Relaxed surfaces of PtRu7B16 (Imm2)

Miller indices refer to the conventional cell with roughly a = 5.8 Å, b = 9.3 Å, c = 8.1 Å. A slab's termination, or an adsorbate's site, needn't be the most stable one. Unless it was free, the lattice is the bulk crystal's, which may come from another functional.

A (110) slab (48 B, 3 Pt and 21 Ru atoms), relaxed in r2SCAN with the first 24 atoms held:
72
Lattice="6.8187 0 0 -2.0115 6.5152 0 0 0 27.6607" pbc="T T F"
B 1.663 1.976 12.117
B 4.07 5.227 12.122
B 1.203 5.975 12.119
B 5.614 2.704 12.163
Ru 4.99 0.558 12.615
Ru 3.524 3.196 12.595
Ru 0.57 3.819 12.575
Ru -0.882 6.466 12.595
B 2.437 5.048 13.027
B 2.906 1.058 13.072
B 0.045 1.799 13.071
B 5.303 4.317 13.068
B 1.996 0.359 14.569
B 0.441 2.882 14.568
B 4.425 3.581 14.554
B 2.873 6.186 14.565
Ru -0.091 0.851 15.049
Ru 3.783 1.448 15.042
Pt 2.308 4.102 15.049
Ru -0.663 4.729 15.055
B 1.693 1.959 15.529
B 5.642 2.7 15.528
B 4.132 5.257 15.532
B 1.185 5.971 15.543
B 4.968 3.144 7.175
B 1.257 0.892 7.327
B 3.641 4.12 7.304
B 4.171 0.15 7.372
B -0.234 3.391 7.351
Ru 6.104 1.298 7.738
Ru 3.083 1.944 7.742
Ru -1.306 5.186 7.736
Ru 1.636 4.59 7.82
B 0.542 6.419 7.913
B 3.444 5.706 8.015
B 1.04 2.486 8.071
B 2.893 1.09 9.627
B 0.04 1.797 9.617
B 5.34 4.402 9.648
B 2.436 5.069 9.666
Pt 4.757 2.271 10.196
Ru 1.814 2.94 10.2
Ru 0.347 5.587 10.191
Ru 4.229 6.193 10.175
B 4.16 0.131 10.619
B 1.291 0.896 10.618
B -0.236 3.448 10.588
B 3.684 4.163 10.616
B 3.614 0.531 17.036
B 0.739 1.281 17.039
B -0.832 3.802 17.046
B 3.147 4.53 17.13
Ru 4.942 5.647 17.416
Ru 5.475 1.744 17.469
Ru 2.556 2.371 17.451
Ru 1.048 5.012 17.47
B 1.993 0.334 17.933
B 0.454 2.876 17.971
B 4.406 3.583 17.99
B 2.87 6.124 18.004
B -0.528 2.28 19.607
B 1.862 5.48 19.596
B 2.384 1.578 19.671
Ru 1.289 3.336 19.816
Ru 5.645 0.154 19.896
Ru 4.22 2.784 19.923
Pt -0.242 6.038 19.969
B 3.717 0.638 20.299
B 0.731 1.346 20.305
B 3.123 4.596 20.34
B -0.737 3.836 20.371
B 4.75 4.828 20.41
